Relaxed surfaces of CaMgAl2Li2N4 (P-1)

Miller indices refer to the conventional cell with roughly a = 5.6 Å, b = 6.7 Å, c = 5.7 Å, alpha = 90.0°, beta = 90.2°, gamma = 90.0°. A slab's termination, or an adsorbate's site, needn't be the most stable one. Unless it was free, the lattice is the bulk crystal's, which may come from another functional.

A (100) slab (8 Al, 4 Ca, 8 Li, 4 Mg and 16 N atoms), relaxed in r2SCAN:
40
Lattice="5.7426 0 0 0.1364 6.6453 0 0 0 25.9423" pbc="T T F"
Ca 1.342 1.019 7.671
Mg 4.187 2.546 8.297
N 0.853 5.889 8.848
N 3.67 4.338 8.917
N 3.204 0.939 8.984
N 0.322 2.616 8.963
Al 5.519 4.475 9.308
Li 5.131 0.589 9.409
Li 2.156 3.101 9.428
Al 2.657 5.797 9.379
Al 3.231 1.108 10.924
Al 0.356 2.543 10.923
Li 3.642 4.026 10.944
Li 0.724 6.127 10.87
N 5.601 4.308 11.26
N 2.64 6.017 11.336
N 2.197 2.536 11.537
N 5.029 1.168 11.606
Mg 1.609 4.372 12.499
Ca 4.525 5.76 12.777
Ca 1.354 0.885 13.166
Mg 4.27 2.273 13.443
N 0.85 5.477 14.337
N 3.682 4.109 14.405
N 3.239 0.629 14.606
N 0.278 2.337 14.682
Li 2.237 2.619 14.998
Al 5.523 4.102 15.019
Al 2.648 5.538 15.019
Li 5.155 0.518 15.073
Li 3.723 3.544 16.514
Li 0.748 6.056 16.533
Al 3.222 0.848 16.563
Al 0.36 2.17 16.634
N 2.209 2.308 17.025
N 5.557 4.029 16.979
N 2.675 5.706 16.959
N 5.026 0.756 17.095
Mg 1.692 4.099 17.645
Ca 4.537 5.626 18.271

A (22-1) slab (24 Al, 12 Ca, 24 Li, 12 Mg and 48 N atoms), relaxed in r2SCAN:
120
Lattice="8.9154 0 0 3.5547 12.2672 0 0 0 26.7691" pbc="T T F"
Li 8.964 10.763 7.356
Li 2.635 0.951 7.529
Ca 4.169 5.469 7.673
N 1.936 6.038 7.734
Al 1.622 4.267 7.785
Al 9.432 7.243 7.847
Mg 4.805 2.064 7.94
N 3.146 3.217 7.912
N 9.519 9.024 7.91
N 4.429 0.117 8.015
Li 7.639 8.777 8.579
N 8.023 6.51 8.782
N 9.419 3.564 9.049
Ca 8.305 1.405 9.247
Mg 7.51 4.625 9.301
Al 6.782 11.672 9.349
N 1.74 0.693 9.393
Li 2.841 6.897 9.423
N 6.243 9.856 9.438
Al 5.62 0.192 9.51
Al 2.127 2.529 9.488
Al 10.35 9.558 9.467
N 5.993 2.23 9.62
Li 9.817 5.598 9.576
Ca 4.092 10.713 9.573
N 10.727 11.484 9.606
Li 4.508 3.693 9.84
N 4.469 5.709 9.913
Mg 5.223 8.02 9.873
N 3.111 8.66 10.056
N 7.931 11.959 10.832
Li 4.332 1.685 11.093
N 2.848 3.202 11.07
Ca 8.213 7.025 11.115
N 9.361 9.059 11.11
Mg 7.326 9.919 11.229
Al 3.161 5.11 11.291
Al 6.695 2.73 11.355
N 7.09 4.613 11.435
N 10.535 6.164 11.397
Li 9.653 10.97 11.383
Al 5.581 5.76 11.475
Al 10.945 8.076 11.487
Li 11.533 12.018 11.464
Mg 1.417 0.708 11.615
Ca 9.431 3.85 11.669
N 8.298 1.726 11.766
N 5.932 7.595 11.81
Li 4.332 9.108 11.79
N 4.269 11.047 11.988
N 5.62 2.172 12.828
N 4.307 5.157 12.772
Mg 3.615 3.102 13.124
Li 4.276 7.185 13.059
Ca 4.539 0.022 13.176
N 2.712 8.54 13.186
Al 7.234 1.188 13.307
Li 5.973 4.074 13.308
Al 3.05 10.474 13.329
N 10.436 11.574 13.317
Al 5.454 11.108 13.44
Li 7.892 5.24 13.461
Al 6.631 8.127 13.462
N 6.983 10.008 13.453
N 2.237 0.774 13.583
Mg 10.249 6.212 13.645
Ca 9.325 9.293 13.593
Li 0.673 2.129 13.71
N 8.245 7.142 13.941
N 9.558 4.158 13.997
N 4.235 10.534 14.781
Li 0.617 0.206 14.979
N 7.933 1.719 14.959
N 5.567 7.588 15.003
Ca 4.434 5.465 15.1
Mg 3.533 8.607 15.154
Al 2.919 1.239 15.282
Al 8.284 3.555 15.294
N 6.775 4.702 15.334
Li 5.886 9.564 15.305
N 3.33 3.151 15.372
Al 7.17 6.585 15.414
Li 7.766 10.611 15.386
Al 1.788 4.204 15.478
Mg 10.094 11.662 15.54
N 4.504 0.256 15.659
Ca 5.651 2.29 15.654
N 2.101 6.113 15.699
Li 9.532 7.629 15.677
N 9.488 9.623 15.937
N 1.838 0.654 16.713
Mg 8.642 1.294 16.897
N 9.396 3.605 16.856
Li 9.357 5.621 16.929
N 7.871 7.085 17.149
Li 4.048 3.717 17.193
N 6.693 10.098 17.163
Ca 4.412 10.868 17.196
Li 2.109 2.418 17.346
Al 2.822 6.785 17.281
Al 8.244 9.123 17.259
N 11.176 11.725 17.331
Al 7.07 12.024 17.303
N 3.209 8.622 17.376
Al 10.637 9.91 17.42
Mg 6.354 4.689 17.468
Ca 5.56 7.909 17.522
N 4.446 5.751 17.72
N 5.842 2.804 17.987
Li 6.226 0.538 18.19
Mg 9.059 7.25 18.829
N 9.435 9.197 18.754
N 4.346 0.29 18.859
Al 4.432 2.072 18.922
N 1.803 6.097 18.857
N 3.013 3.277 19.035
Al 3.328 5.047 18.984
Ca 9.695 3.845 19.096
Li 11.229 8.364 19.241
Li 8.455 10.819 19.413
